Relaxed point defects in HfN5Ga2SiNa (Pm)

Each is one defect in a periodic cell, named by the atoms that it adds and removes. Nearby atoms may have rearranged, and its site needn't be the most stable one. Unless it was free, the lattice is the bulk crystal's, which may come from another functional.

One interstitial He atom (Ga16HeHf8N40Na8Si8), relaxed in r2SCAN with the lattice free:
81
Lattice="5.4708 6.2742 -0.0066 -5.4708 6.2742 0.0066 14.5736 0 13.5531" pbc="T T T"
Hf -2.734 4.702 0.023
Hf 2.736 4.702 0.016
Hf -2.735 7.838 0.023
Hf 2.736 7.839 0.017
Hf -0.016 3.133 0.066
Hf -0.016 6.27 0.066
Hf 5.455 6.27 0.055
Hf -0.016 9.408 0.062
N 3.635 3.134 1.149
N 3.635 6.27 1.149
N 0.922 1.563 1.192
N 0.923 4.702 1.194
N -1.835 6.271 1.157
N 0.922 7.84 1.192
N 3.636 9.407 1.151
N 0.921 10.976 1.191
Ga 3.639 3.133 3.007
Ga 0.926 4.702 3.05
Ga 6.392 4.702 3.041
Ga -1.829 6.271 3.014
Ga 3.639 6.27 3.007
Ga 0.924 7.839 3.048
Ga 6.395 7.838 3.042
Ga 3.641 9.406 3.008
N 2.742 1.565 3.711
N 2.744 4.702 3.713
N 2.742 7.839 3.711
N 2.742 10.976 3.704
N 5.464 3.131 3.845
N 5.464 6.272 3.845
N 5.47 9.407 3.846
N -0.001 6.27 3.852
Si 5.436 3.139 5.598
Ga 2.788 4.702 5.601
Ga 8.263 4.702 5.581
Si 5.436 6.265 5.598
Si 10.91 6.274 5.592
Ga 2.792 7.84 5.598
Ga 8.263 7.837 5.591
Si 5.439 9.404 5.599
N 6.271 1.568 6.177
N 9.27 3.132 6.249
N 6.263 4.702 6.16
N 9.27 6.271 6.249
N 6.271 7.835 6.177
N 6.274 10.976 6.176
N 3.793 6.27 6.269
N 9.263 9.407 6.262
He 8.135 4.702 8.06
Na 10.006 1.585 8.154
Na 7.193 2.997 8.222
Na 10.113 4.702 8.156
Na 12.788 6.249 8.21
Na 7.193 6.406 8.222
Na 10.006 7.819 8.154
Na 7.317 9.428 8.217
Na 10.032 10.976 8.154
N 9.239 3.132 9.931
N 9.239 6.272 9.931
N 14.705 6.27 9.917
N 9.234 9.408 9.924
N 11.72 1.565 9.999
N 11.727 4.702 10
N 11.72 7.838 9.999
N 11.713 10.976 10.005
Si 10.883 3.13 10.642
Si 10.883 6.273 10.642
Si 16.351 6.265 10.636
Si 10.88 9.413 10.642
Ga 8.24 4.702 10.657
Ga 13.708 4.702 10.653
Ga 8.244 7.837 10.661
Ga 13.715 7.84 10.654
N 10.914 3.133 12.341
N 10.914 6.27 12.341
N 16.38 6.272 12.335
N 10.909 9.406 12.341
N 13.659 1.566 12.491
N 13.661 4.702 12.491
N 13.659 7.838 12.491
N 13.659 10.976 12.49
